Relaxed crystal structures

NaTi(CN2)2 (Pbcn), relaxed in r2SCAN:
{"group": "Pbcn", "cell": {"a": 9.583, "b": 6.961, "c": 5.668}, "sites": [["Ti", "4c", 0, 0.1122, 0.25], ["Na", "4c", 0, 0.617, 0.25], ["N", "8d", 0.1318, 0.3304, 0.3811], ["C", "8d", 0.2548, 0.3646, 0.4036], ["N", "8d", 0.3804, 0.4004, 0.4286]]}

Na3PbTi2(CN2)6 (R3), relaxed in r2SCAN:
{"group": "R3", "cell": {"a": 6.144, "c": 28.724}, "sites": [["Ti", "3a", 0, 0, 0], ["Ti", "3a", 0, 0, 0.5002], ["Pb", "3a", 0, 0, 0.325], ["Na", "3a", 0, 0, 0.1697], ["Na", "3a", 0, 0, 0.6726], ["Na", "3a", 0, 0, 0.8299], ["N", "9b", 0.2678, 0.2914, 0.0412], ["C", "9b", 0.2945, 0.336, 0.0834], ["N", "9b", 0.3253, 0.382, 0.1247], ["N", "9b", 0.7538, 0.7073, 0.9583], ["C", "9b", 0.7187, 0.6636, 0.9163], ["N", "9b", 0.6776, 0.618, 0.875]]}

LiTi(CN2)2 (R-3m), relaxed in r2SCAN:
{"group": "R-3m", "cell": {"a": 3.188, "c": 28.967}, "sites": [["Ti", "3a", 0, 0, 0], ["Li", "3b", 0, 0, 0.5], ["N", "6c", 0, 0, 0.2102], ["C", "6c", 0, 0, 0.2508], ["N", "6c", 0, 0, 0.2952]]}

Ti7CrC8 (Fm-3m), relaxed in r2SCAN:
{"group": "Fm-3m", "cell": {"a": 8.606}, "sites": [["Cr", "4a", 0, 0, 0], ["Ti", "4b", 0.5, 0.5, 0.5], ["Ti", "24d", 0, 0.25, 0.25], ["C", "24e", 0.2477, 0, 0], ["C", "8c", 0.25, 0.25, 0.25]]}

SnCN2 (Pnma), no spin, relaxed in r2SCAN:
{"group": "Pnma", "cell": {"a": 5.396, "b": 3.753, "c": 12.469}, "sites": [["Sn", "4c", 0.1146, 0.25, 0.1251], ["N", "4c", 0.1629, 0.25, 0.9471], ["C", "4c", 0.3828, 0.25, 0.9165], ["N", "4c", 0.5954, 0.25, 0.8864]]}

K3PbTi2(CN2)6 (R3), relaxed in r2SCAN:
{"group": "R3", "cell": {"a": 6.477, "c": 28.884}, "sites": [["Ti", "3a", 0, 0, 0], ["Ti", "3a", 0, 0, 0.5021], ["Pb", "3a", 0, 0, 0.3256], ["K", "3a", 0, 0, 0.1848], ["K", "3a", 0, 0, 0.6841], ["K", "3a", 0, 0, 0.8194], ["N", "9b", 0.2154, 0.3014, 0.0418], ["C", "9b", 0.2431, 0.341, 0.084], ["N", "9b", 0.2744, 0.3822, 0.125], ["N", "9b", 0.7626, 0.7212, 0.9593], ["C", "9b", 0.7499, 0.6686, 0.9181], ["N", "9b", 0.7313, 0.6161, 0.8773]]}

Na4PbTi3(CN2)8 (R-3m), relaxed in r2SCAN:
{"group": "R-3m", "cell": {"a": 6.702, "c": 30.078}, "sites": [["Ti", "9e", 0.5, 0, 0], ["Na", "3a", 0, 0, 0], ["Na", "9d", 0.5, 0, 0.5], ["Pb", "3b", 0, 0, 0.5], ["N", "6c", 0, 0, 0.2146], ["C", "6c", 0, 0, 0.2538], ["N", "6c", 0, 0, 0.2965], ["N", "18h", 0.5086, 0.4914, 0.2168], ["C", "18h", 0.4946, 0.5054, 0.2561], ["N", "18h", 0.4818, 0.5182, 0.2977]]}

NaLiTi3(CN2)3N2 (Cm), relaxed in r2SCAN:
{"group": "Cm", "cell": {"a": 10.98, "b": 6.333, "c": 5.995, "beta": 123.07}, "sites": [["Na", "2a", 0, 0, 0], ["Li", "2a", 0.441, 0, 0.3607], ["Ti", "2a", 0.4998, 0, 0.9669], ["Ti", "4b", 0.2442, 0.2561, 0.4968], ["C", "2a", 0.9989, 0, 0.5003], ["C", "4b", 0.2504, 0.2495, 0.9977], ["N", "2a", 0.0974, 0, 0.4607], ["N", "2a", 0.3797, 0, 0.5931], ["N", "2a", 0.6206, 0, 0.4021], ["N", "2a", 0.9004, 0, 0.5386], ["N", "4b", 0.1632, 0.266, 0.0641], ["N", "4b", 0.3404, 0.2291, 0.9394]]}
